Relaxed structures from a DFT study of one Sr atom on free-standing monolayer h-BN with a single B vacancy whose 3 rim atoms are replaced by O

They can include metastable forms and reference structures, such as a clean host or a free molecule. Learned potentials proposed many of the starting structures, and made any amorphous part.

A slab (B35N33O3Sr), relaxed in r2SCAN+rVV10:
72
Lattice="14.9964 0 0 -7.4982 12.9873 0 0 0 14" pbc="T T F"
N -1.251 7.937 5.743
N 1.248 7.937 5.75
B -0.002 8.658 5.744
N -0.002 10.102 5.742
B 5.002 0.001 5.794
B 7.497 0.002 5.78
B 9.992 0.001 5.809
N 4.986 1.442 5.816
N 7.497 1.444 5.801
N 10.008 1.442 5.829
B 3.728 2.153 5.846
B 6.242 2.165 5.814
B 8.751 2.164 5.819
N -1.251 3.615 5.822
N 1.248 3.615 5.819
N 3.741 3.598 5.823
N 6.245 3.607 5.821
N 8.748 3.607 5.824
N 11.253 3.598 5.83
B -0.001 4.34 5.808
B 2.501 4.333 5.807
B 4.995 4.325 5.819
B 7.497 4.329 5.824
B 9.999 4.325 5.822
B 12.493 4.332 5.81
N -2.502 5.772 5.776
N -0.001 5.776 5.769
N 2.499 5.773 5.78
N 4.998 5.772 5.809
N 7.497 5.774 5.825
N 9.995 5.772 5.806
B -1.253 6.495 5.762
B 1.25 6.495 5.766
B 3.749 6.493 5.791
B 6.249 6.498 5.823
B 8.744 6.498 5.82
B 11.244 6.493 5.785
N -3.751 7.935 5.77
N 3.748 7.936 5.783
N 6.252 7.948 5.831
N 8.742 7.948 5.825
B -2.501 8.656 5.755
B 2.498 8.656 5.768
B 4.996 8.654 5.814
B 9.997 8.654 5.801
N -4.994 10.098 5.809
N -2.498 10.1 5.754
N 2.495 10.1 5.771
N 4.991 10.098 5.826
B -3.742 10.818 5.793
B -1.249 10.824 5.752
B 1.246 10.823 5.762
B 3.739 10.818 5.812
N -3.744 12.262 5.805
N -1.25 12.267 5.764
N 1.247 12.267 5.774
N 3.741 12.262 5.825
N 2.458 1.42 5.897
N 12.536 1.42 5.908
B -1.231 2.187 5.923
B 1.228 2.187 5.918
B 11.266 2.153 5.857
B 7.497 8.681 5.855
N 7.497 10.148 5.904
B -6.22 10.829 5.915
B 6.218 10.829 5.925
B -4.991 12.959 5.911
B 4.988 12.959 5.926
O -0.001 1.545 6.036
O -6.161 12.215 6.032
O 6.159 12.215 6.043
Sr 0.007 0 8.258

A slab (B35N33O3Sr), relaxed in r2SCAN+rVV10:
72
Lattice="14.9964 0 0 -7.4982 12.9873 0 0 0 14" pbc="T T F"
B -3.731 6.474 5.735
N -3.726 7.919 5.714
B -2.474 8.642 5.738
B -2.489 4.317 5.848
B 10.015 4.31 5.825
N -2.479 5.76 5.76
N 10.015 5.757 5.761
B -1.231 6.483 5.787
B 8.764 6.478 5.796
N -1.225 7.926 5.766
N 8.767 7.925 5.798
B -4.976 8.63 5.753
B 0.026 8.651 5.836
N -4.967 10.077 5.789
N -2.474 10.087 5.763
B -3.717 10.8 5.799
B -1.221 10.812 5.826
N 7.507 1.434 5.944
B 6.258 2.153 5.941
N 6.257 3.595 5.931
N 8.762 3.595 5.877
N 11.265 3.593 5.862
B 0.007 4.328 5.945
B 7.513 4.316 5.88
N 0.02 5.765 5.856
N 2.519 5.764 5.936
N 5.014 5.761 5.938
N 7.512 5.762 5.851
B 1.271 6.492 5.889
B 3.771 6.496 5.949
B 6.266 6.49 5.906
N 1.276 7.934 5.887
N 6.272 7.936 5.946
B 7.52 8.656 5.911
N 0.024 10.092 5.865
N -3.727 12.248 5.885
N -1.233 12.256 5.867
B -2.476 12.975 5.899
B 0.022 12.977 5.93
N 4.994 1.429 5.963
B 3.738 2.14 6.031
B 8.771 2.15 5.962
N -1.237 3.603 5.955
N 1.259 3.6 6.031
N 3.752 3.584 6.006
B 2.513 4.323 5.984
B 5.01 4.316 5.954
N 3.776 7.938 5.984
B 2.528 8.667 5.973
B 5.026 8.678 6.029
N 7.53 10.107 6.04
B -6.203 10.783 5.956
B 1.277 10.818 5.979
N 1.26 12.257 5.997
B -4.972 12.937 6.037
N 2.462 1.399 6.137
N 10.013 1.437 6.079
B 11.28 2.149 6.05
N 2.528 10.104 6.056
O -6.13 12.175 6.139
B 1.223 2.175 6.193
B 13.733 2.182 6.218
N 5.039 10.113 6.192
B 2.513 12.971 6.178
N 12.521 1.449 6.267
B 3.774 10.846 6.264
B 6.277 10.873 6.314
O -0.002 1.558 6.445
N 3.718 12.263 6.46
B 12.314 0.127 7.016
Sr 7.342 12.604 8.098
O 12.727 0.105 8.285
